Relaxed structures: amorphous Si64N36 at 2.308 g/cm³

A learned potential made each cell by melting and quenching, and DFT then relaxed it at 0 K.

A cell of the glass, at a fixed density (36 N and 64 Si atoms), relaxed in r2SCAN+rVV10:
100
Lattice="11.831 0 0 0 11.831 0 0 0 11.831" pbc="T T T"
Si 4.949 9.476 0.164
Si 8.087 7.722 0.264
Si 2.671 9.202 0.315
N 0.511 3.688 0.469
Si 7.7 3.231 0.767
N 10.369 5.365 0.973
Si 6.393 1.17 1.061
N 0.983 6.901 1.087
Si 1.077 10.698 1.12
Si 9.055 9.659 1.325
Si 4.398 5.993 1.544
Si 3.591 3.692 1.814
Si 9.08 6.2 1.774
Si 2.53 7.401 1.791
Si 11.607 6.06 1.94
Si 1.193 3.595 2.099
Si 7.519 11.225 2.122
Si 5.649 9.772 2.407
Si 7.628 4.645 2.754
N 10.347 6.86 2.868
N 0.645 4.999 3.003
Si 1.879 11.66 3.098
Si 10.578 0.262 3.237
Si 5.3 1.518 3.217
N 4.281 2.983 3.307
Si 0.788 9.574 3.271
Si 10.33 9.581 3.308
Si 0.631 1.708 3.601
Si 5.693 5.98 3.557
Si 4.107 11.258 3.575
Si 2.211 7.817 4.066
Si 7.923 0.286 4.223
Si 6.318 8.255 4.158
N 9.476 1.141 4.257
N 6.626 1.474 4.392
Si 1.117 5.576 4.569
Si 10.106 6.941 4.554
Si 4.185 9.137 4.59
N 9.7 8.676 4.684
Si 3.899 3.818 4.827
Si 8.331 4.361 4.975
N 4.863 5.285 4.989
N 2.16 4.236 5.244
N 8.69 6.109 5.196
N 0.213 2.152 5.284
N 11.4 5.996 5.377
Si 8.249 9.207 5.498
Si 10.301 1.968 5.583
N 9.74 3.614 5.639
N 8.036 10.951 5.567
Si 6.34 2.295 5.886
N 4.615 2.666 5.964
N 6.979 3.899 5.971
Si 1.209 3.182 6.337
Si 10.612 4.883 6.524
Si 5.735 5.021 6.561
Si 8.317 6.608 6.797
N 9.97 0.812 6.875
Si 8.341 0.091 7.019
N 8.39 8.344 6.989
N 7.007 1.278 7.137
N 6.678 6.259 7.288
N 2.321 2.431 7.434
N 0.026 4.012 7.352
Si 4.001 2.884 7.559
N 9.549 5.693 7.669
N 4.613 4.543 7.853
Si 10.861 0.895 8.413
N 4.723 1.797 8.686
Si 8.025 8.58 8.715
Si 6.411 1.423 8.775
Si 1.558 1.573 8.806
N 10.216 2.417 9.025
Si 11.445 3.598 9.01
Si 6.764 6.616 9.011
Si 7.924 10.843 9.105
Si 9.415 5.654 9.436
Si 4.312 5.294 9.506
N 6.471 11.693 9.574
N 7.388 2.476 9.765
N 0.959 2.854 9.783
N 7.685 5.294 9.782
Si 2.058 5.84 9.78
N 5.312 6.709 9.901
Si 3.721 1.158 10.009
N 10.724 4.716 10.101
Si 11.632 8.871 10.123
Si 9.604 7.794 10.226
Si 9.769 11.681 10.23
Si 9.05 2.081 10.266
Si 6.81 3.95 10.549
N 5.055 4.092 10.574
Si 1.702 3.876 10.977
Si 5.451 11.62 10.999
Si 1.284 7.491 11.249
Si 3.908 3.052 11.434
Si 5.657 7.248 11.581
N 9.311 2.993 11.768
Si 10.679 4.101 11.754
Si 10.864 10.355 11.773

A cell of the glass, at a fixed density (36 N and 64 Si atoms), relaxed in r2SCAN+rVV10:
100
Lattice="11.831 0 0 0 11.831 0 0 0 11.831" pbc="T T T"
Si 2.476 3.549 0.005
Si 11.595 11.198 0.092
Si 9.941 1.756 0.171
N 11.575 9.479 0.176
N 1.627 5.023 0.347
N 9.995 0.029 0.383
N 8.346 2.356 0.355
N 0.711 7.161 1.183
Si 8.582 8.887 1.343
N 10.97 2.401 1.388
N 3.62 3.299 1.413
Si 5.401 3.533 1.36
Si 0.7 1.678 1.477
Si 6.367 7.701 1.519
N 0.664 11.784 1.514
Si 11.566 8.482 1.657
Si 0.937 5.586 1.825
Si 7.971 2.306 2.049
Si 9.448 11.297 1.973
N 9.922 8.02 2.13
N 6.271 2.372 2.373
N 8.832 3.719 2.647
Si 10.514 3.379 2.696
N 11.48 4.797 2.729
Si 6.096 5.559 2.708
N 8.681 0.862 2.777
N 1.431 2.247 2.979
Si 2.929 3.038 2.98
Si 11.78 11.051 2.958
N 0.34 9.355 3.101
N 1.852 5.72 3.322
Si 4.906 7.839 3.268
Si 8.291 5.133 3.553
Si 9.634 7.21 3.658
Si 5.912 1.774 4.048
N 10.708 2.306 4.071
Si 2.978 6.776 4.12
Si 0.282 5.52 4.197
Si 9.356 1.227 4.41
Si 0.47 1.782 4.44
N 11.268 7.046 4.37
N 0.484 0.032 4.457
Si 0.426 8.476 4.633
Si 4.152 3.077 4.925
Si 4.789 5.371 4.868
Si 6.118 11.391 5.049
N 2 7.828 5.118
Si 5.881 8.958 5.104
Si 8.254 8.499 5.292
N 9.841 11.62 5.301
Si 7.617 2.128 5.675
Si 8.174 4.358 5.741
Si 11.451 11.183 5.848
Si 8.38 10.811 5.897
N 0.815 2.536 5.978
N 11.72 9.455 6.009
Si 0.472 4.339 6.162
Si 6.199 5.048 6.742
Si 2.478 7.899 6.868
Si 3.766 2.049 7.044
Si 10.11 4.14 7.052
Si 4.523 9.227 7.125
Si 4.965 11.739 7.146
N 0.102 0.096 7.376
Si 0.164 1.846 7.443
Si 8.538 7.682 7.494
Si 0.299 8.668 7.599
N 10.388 2.517 7.719
Si 1.988 5.526 7.773
Si 7.042 1.54 8.096
Si 5.475 3.281 8.055
Si 8.26 11.313 8.249
Si 6.693 6.566 8.345
Si 9.716 5.881 8.529
Si 2.519 3.277 8.687
Si 0.079 6.557 8.698
N 1.072 2.321 8.888
Si 11.331 11.282 8.934
N 9.726 0.116 8.979
N 11.487 9.579 8.981
Si 9.651 1.865 9.156
Si 5.386 8.31 9.183
Si 7.687 9.2 9.157
N 8.027 2.378 9.436
Si 3.47 6.827 10.048
N 3.242 3.467 10.297
Si 4.866 4.089 10.26
Si 8.036 5.792 10.275
N 0.347 7.246 10.301
N 0.334 0.013 10.393
Si 0.488 1.762 10.409
N 10.643 2.26 10.518
Si 11.155 8.634 10.486
N 4.663 5.722 10.809
Si 7.583 3.257 10.91
Si 8.876 8.155 10.883
Si 5.941 6.877 11.123
N 5.908 3.369 11.496
Si 1.519 6.718 11.476
N 1.42 2.19 11.822

A cell of the glass, at a fixed density (36 N and 64 Si atoms), relaxed in r2SCAN+rVV10:
100
Lattice="11.831 0 0 0 11.831 0 0 0 11.831" pbc="T T T"
Si 10.257 6.514 0.19
N 1.46 0.635 0.289
N 8.629 7.081 0.295
N 1.974 6.394 0.408
N 3.928 8.289 0.473
Si 8.27 8.779 0.58
N 1.248 3.705 0.863
N 10.345 4.909 0.878
Si 7.298 6.123 0.931
Si 11.013 9.255 0.902
Si 1.635 10.793 0.911
N 11.426 7.568 0.974
N 6.62 8.814 1.049
Si 2.05 2.105 1.174
Si 8.774 4.357 1.582
N 9.448 9.28 1.708
Si 8.964 1.919 1.816
Si 11.725 4.312 1.822
Si 1.039 6.904 1.767
N 0.164 10.33 1.762
Si 3.452 8.847 2.015
N 2.919 10.532 2.057
N 7.064 6.722 2.639
N 2.079 7.911 2.699
Si 6.422 8.384 2.722
N 0.366 5.681 2.855
N 4.767 8.671 3.142
Si 10.945 2.529 3.151
Si 8.358 5.839 3.44
Si 9.689 8.721 3.401
Si 11.596 10.235 3.442
Si 1.595 1.526 3.492
Si 2.481 11.092 3.64
N 9.737 6.959 3.787
Si 8.349 0.369 3.875
Si 10.7 0.381 4.225
Si 7.746 9.75 4.216
Si 11.312 6.278 4.292
Si 1.73 8.342 4.349
N 1.253 10.012 4.301
N 3.859 10.867 4.671
Si 4.46 9.203 4.768
Si 10.158 3.584 5.149
N 0.44 7.479 5.121
Si 7.862 4.154 5.189
N 3.136 8.253 5.366
N 11.012 5.092 5.514
Si 7.548 1.803 5.614
Si 2.091 1.721 5.871
Si 3.715 0.017 6.11
Si 6.379 9.068 6.086
Si 11.814 0.625 6.247
Si 5.697 1.03 6.713
Si 0.481 7.938 6.846
Si 2.774 8.339 7.086
Si 10.635 2.429 7.167
Si 10.919 5.225 7.236
Si 11.367 10.403 7.343
Si 7.641 5.056 7.358
Si 2.806 3.437 7.486
Si 6.344 10.818 7.633
Si 6.585 7.145 7.658
Si 8.62 1.523 7.848
N 9.287 5.58 7.849
N 11.806 6.579 7.833
N 11.453 3.747 7.993
Si 3.123 10.498 8.026
Si 4.831 2.495 8.301
Si 4.175 6.935 8.394
N 7.815 10.293 8.409
Si 9.337 11.158 8.384
Si 1.132 11.214 8.944
N 7.795 7.584 9.018
Si 0.997 3.492 9.06
Si 6.388 4.041 9.194
Si 9.212 6.651 9.151
Si 4.953 10.587 9.504
Si 0.334 6.468 9.553
Si 7.445 9.193 9.678
Si 7.549 2.006 10.006
N 1.087 4.959 10.048
N 1.239 7.85 9.956
N 3.831 6.771 10.062
Si 5.287 1.097 10.196
N 10.504 6.577 10.249
N 5.774 9.145 10.217
Si 1.526 1.334 10.418
Si 0.71 9.485 10.363
Si 4.872 5.447 10.688
Si 9.665 10.876 10.681
N 8.403 9.683 10.979
N 11 9.82 11.098
N 3.669 4.246 11.219
Si 2.567 7.789 11.242
Si 3.654 2.455 11.292
Si 9.397 1.31 11.427
Si 2.012 4.832 11.553
N 1.852 9.505 11.619
N 5.92 6.42 11.718
Si 5.496 8.18 11.705

A cell of the glass, at a fixed density (36 N and 64 Si atoms), relaxed in r2SCAN+rVV10:
100
Lattice="11.831 0 0 0 11.831 0 0 0 11.831" pbc="T T T"
Si 9.856 11.077 0.093
Si 0.41 3.153 0.43
Si 3.189 9.89 0.372
Si 4.927 5.067 0.593
Si 3.067 6.359 0.658
Si 0.207 7.462 0.715
Si 11.816 0.856 0.831
Si 7.455 10.051 0.753
N 7.623 4.985 1.333
Si 11.289 9.559 1.3
Si 1.422 10.914 1.402
Si 7.939 1.746 1.694
Si 5.679 1.031 1.77
Si 1.976 4.545 1.762
Si 6.413 6.304 1.846
Si 4.836 3.235 2.017
Si 3.576 8.246 2.13
Si 9.487 0.174 2.31
N 11.088 0.798 2.449
N 3.143 3.422 2.48
Si 7.688 3.89 2.727
Si 0.907 7.066 2.925
Si 7.8 9.172 2.963
N 1.135 5.353 3.081
Si 10.383 8.806 3.314
N 6.042 3.623 3.369
N 2.322 8.096 3.399
Si 5.556 8.568 3.538
Si 2.261 11.508 3.524
N 1.669 1.293 3.777
Si 4.649 0.363 3.868
Si 11.802 1.422 3.87
N 11.338 7.466 3.888
Si 2.762 2.578 3.965
N 11.426 3.067 3.977
Si 5.354 6.269 3.984
N 8.616 4.48 4.15
Si 8.891 10.811 4.19
Si 0.656 4.383 4.416
N 4.239 1.929 4.519
N 10.388 9.958 4.599
N 1.523 10.446 4.737
Si 10.098 3.757 4.838
Si 2.53 9.028 4.905
Si 5.453 3.089 4.969
N 2.19 3.828 5.018
N 5.534 11.472 5.206
N 8.427 0.163 5.338
N 11.299 0.522 5.269
Si 3.636 4.842 5.295
N 11.189 5.059 5.327
Si 10.77 6.699 5.323
Si 8.013 5.575 5.416
N 6.371 6.029 5.402
Si 4.888 9.806 5.368
Si 11.777 10.679 5.396
N 9.055 6.92 5.578
Si 6.843 0.457 6.042
N 6.654 2.257 6.002
N 9.522 2.591 5.955
Si 9.857 0.923 6.089
N 2.072 8.019 6.254
Si 3.228 6.67 6.699
Si 8.058 3.007 6.804
N 11.122 7.513 6.788
N 8.129 4.692 6.93
Si 5.632 6.74 6.852
Si 9.418 7.756 7.073
N 0.058 10.087 7.053
N 9.088 9.441 7.221
Si 0.659 8.425 7.259
Si 5.718 8.943 7.393
N 9.942 0.275 7.711
N 7.178 11.718 7.692
Si 10.403 10.444 7.908
Si 7.627 10.034 8.001
N 6.128 5.888 8.324
N 8.296 2.365 8.379
Si 7.819 5.506 8.421
N 8.776 6.947 8.452
Si 8.455 0.661 8.622
Si 3.177 6.823 8.993
Si 1.007 7.476 9.381
Si 4.59 8.847 9.491
Si 5.275 6.199 9.81
Si 8.847 3.059 9.875
N 8.212 4.647 9.9
Si 9.327 9.855 9.934
Si 9.268 7.445 10.075
Si 4.103 11.012 10.342
N 5.598 7.801 10.504
Si 11.06 3.899 10.562
Si 11.231 6.274 10.622
N 5.874 5.079 10.978
Si 8.052 1.168 11.098
N 8.079 6.941 11.235
Si 2.026 8.12 11.325
Si 7.568 5.287 11.395
Si 6.027 11.684 11.583
Si 6.768 7.94 11.791

A cell of the glass, at a fixed density (36 N and 64 Si atoms), relaxed in r2SCAN+rVV10:
100
Lattice="11.831 0 0 0 11.831 0 0 0 11.831" pbc="T T T"
Si 9.419 3.8 0.032
Si 10.718 8.672 0.033
N 2.085 4.291 0.059
N 4.994 4.459 0.076
N 1.294 11.192 0.141
N 5.906 9.608 0.387
Si 8.553 0.116 0.588
Si 1.155 2.924 0.598
Si 7.834 5.605 0.64
Si 6.357 3.603 0.864
Si 3.477 4.865 0.883
N 3.529 6.592 0.902
Si 4.249 9.803 0.913
N 3.854 11.426 1.309
Si 2.195 0.069 1.425
N 2.231 1.821 1.384
Si 7.12 10.329 1.44
Si 10.475 0.798 1.76
Si 10.906 3.228 1.805
Si 11.548 8.661 2.315
Si 4.147 7.279 2.365
N 4.021 8.987 2.447
N 3.246 4.227 2.487
Si 6.563 6.685 2.617
Si 4.784 0.12 2.708
N 4.709 1.831 2.705
Si 3.121 2.525 2.682
Si 7.947 8.558 2.792
N 6.226 11.05 2.757
Si 11.595 10.959 3.041
N 1.441 11.524 2.983
Si 9.879 7.288 3.316
Si 5.931 2.912 3.36
N 2.956 6.817 3.546
Si 10.431 4.834 3.589
Si 1.635 7.912 3.875
Si 3.171 5.191 3.975
Si 3.947 9.66 4.106
N 3.914 11.402 4.093
N 2.374 2.062 4.169
Si 6.815 10.144 4.163
Si 2.361 0.319 4.34
N 2.406 9.215 4.769
Si 5.201 4.615 4.901
Si 7.19 5.982 4.872
N 5.446 9.178 4.887
N 1.845 4.681 4.963
N 0.551 7.174 4.988
Si 8.733 3.983 5.082
Si 7.197 2.156 5.189
Si 0.32 5.488 5.157
Si 10.986 10.241 5.196
Si 10.773 7.943 5.349
Si 1.838 3.068 5.464
Si 7.794 11.701 5.558
Si 1.365 10.059 5.916
N 1.76 11.793 5.93
Si 6.207 8.135 6.081
N 0.297 2.583 6.215
N 9.31 3.537 6.713
N 11.49 5.278 6.759
N 2.721 2.45 6.856
Si 5.476 5.928 6.861
Si 9.651 11.119 6.869
Si 1.359 1.314 6.953
Si 10.998 3.624 7.126
Si 7.648 9.897 7.153
Si 10.863 6.811 7.443
Si 7.805 2.936 7.512
Si 0.878 9.314 8.035
Si 3.282 3.536 8.089
N 0.26 7.718 8.389
N 0.844 1.005 8.522
Si 6.974 5.048 8.577
N 11.065 3.336 8.848
Si 0.173 11.274 8.921
Si 9.047 6.237 8.989
Si 8.003 1.142 9.193
N 1.957 3.63 9.23
Si 0.624 2.473 9.423
N 1.56 10.195 9.381
Si 7.59 10.468 9.411
Si 10.517 4.645 9.91
Si 0.749 7.168 9.978
N 0.136 5.578 10.238
N 2.438 6.588 10.177
N 10.966 11.54 10.269
Si 1.763 4.957 10.351
N 5.336 7.255 10.739
Si 9.596 10.57 10.808
Si 6.003 5.582 10.873
Si 6.507 8.65 10.872
Si 1.671 9.758 11.033
N 0.525 2.029 11.074
Si 8.725 7.427 11.119
N 0.474 8.439 11.104
Si 3.61 7.399 11.199
Si 7.818 2.084 11.333
N 3.224 9.084 11.511
Si 11.769 0.458 11.601

A cell of the glass, at a fixed density (36 N and 64 Si atoms), relaxed in r2SCAN+rVV10:
100
Lattice="11.831 0 0 0 11.831 0 0 0 11.831" pbc="T T T"
Si 8.164 2.813 0.039
Si 0.945 8.441 0.2
Si 7.154 0.657 0.407
Si 11.231 5.553 0.411
Si 7.993 6.108 0.484
N 4.6 4.29 0.717
Si 1.591 4.804 0.704
Si 9.105 8.051 1.074
Si 4.798 0.962 1.289
Si 9.424 4.338 1.337
Si 11.3 7.478 1.837
Si 3.927 10.705 1.805
Si 3.616 5.29 1.889
Si 5.073 3.273 2.034
Si 4.935 8.248 2.194
N 4.156 6.806 2.261
Si 7.35 8.977 2.34
Si 8.066 11.217 2.412
Si 7.548 5.078 2.576
N 6.643 3.54 2.797
N 3.958 4.083 3.105
N 4.22 9.618 3.106
N 7.471 6.06 4.054
Si 6.763 2.5 4.244
Si 7.027 0.133 4.35
Si 7.229 7.827 4.405
Si 4.277 4.036 4.783
Si 4.596 9.828 4.786
N 5.133 2.506 4.899
N 5.373 11.431 4.917
N 5.513 8.26 5.018
N 7.773 3.439 5.301
Si 7.06 5.05 5.445
N 5.312 5.288 5.465
Si 4.671 1.03 5.659
N 2.83 4.073 5.732
N 2.917 1.082 5.758
Si 4.8 6.915 5.919
N 3.053 6.972 5.922
N 3.125 9.925 5.894
Si 8.502 0.156 6.35
Si 8.573 8.107 6.448
N 9.841 1.392 6.47
N 0.581 2.629 6.54
Si 2.327 2.599 6.489
Si 8.959 2.954 6.537
N 0.593 5.629 6.545
Si 2.313 11.442 6.487
N 0.527 11.459 6.464
N 10.072 4.25 6.623
Si 2.332 5.506 6.561
Si 2.414 8.471 6.615
N 0.649 8.562 6.575
N 9.989 7.041 6.715
Si 11.573 1.148 7.032
N 7.634 5.598 6.96
Si 11.657 7.114 7.045
Si 11.698 4.121 7.11
N 5.164 0.962 7.306
Si 11.718 10.023 7.257
Si 9.341 10.078 7.285
Si 9.297 5.586 7.367
N 5.354 7.204 7.562
Si 7.031 6.993 7.91
Si 6.775 0.738 7.961
N 3.085 2.655 8.067
N 2.665 11.683 8.172
N 2.599 5.379 8.297
N 2.789 8.195 8.314
Si 3.841 1.131 8.396
Si 7.952 2.611 8.58
N 0.203 1.076 8.762
Si 4.468 8.053 8.797
N 11.69 4.098 8.876
N 0.139 7.073 8.91
N 0.417 10.086 8.943
N 9.442 5.705 9.112
Si 2.003 6.817 9.117
Si 3.028 3.959 9.241
Si 8.099 9.874 9.294
Si 1.31 11.565 9.269
Si 11.052 5.532 9.737
Si 11.729 2.519 9.758
Si 5.76 9.816 9.79
Si 7.866 5.948 9.936
N 4.428 1.119 9.999
Si 11.727 8.751 9.967
Si 5.968 0.254 10.101
Si 9.511 1.877 10.223
Si 6.889 3.871 10.195
Si 4.816 4.62 10.845
Si 8.937 11.475 10.782
Si 4.546 6.981 10.878
Si 9.567 9.149 10.903
N 2.043 11.621 10.884
Si 1.812 3.022 11.038
Si 3.215 1.124 11.262
Si 2.312 6.689 11.366
Si 4.699 9.189 11.771
Si 2.481 10.185 11.824
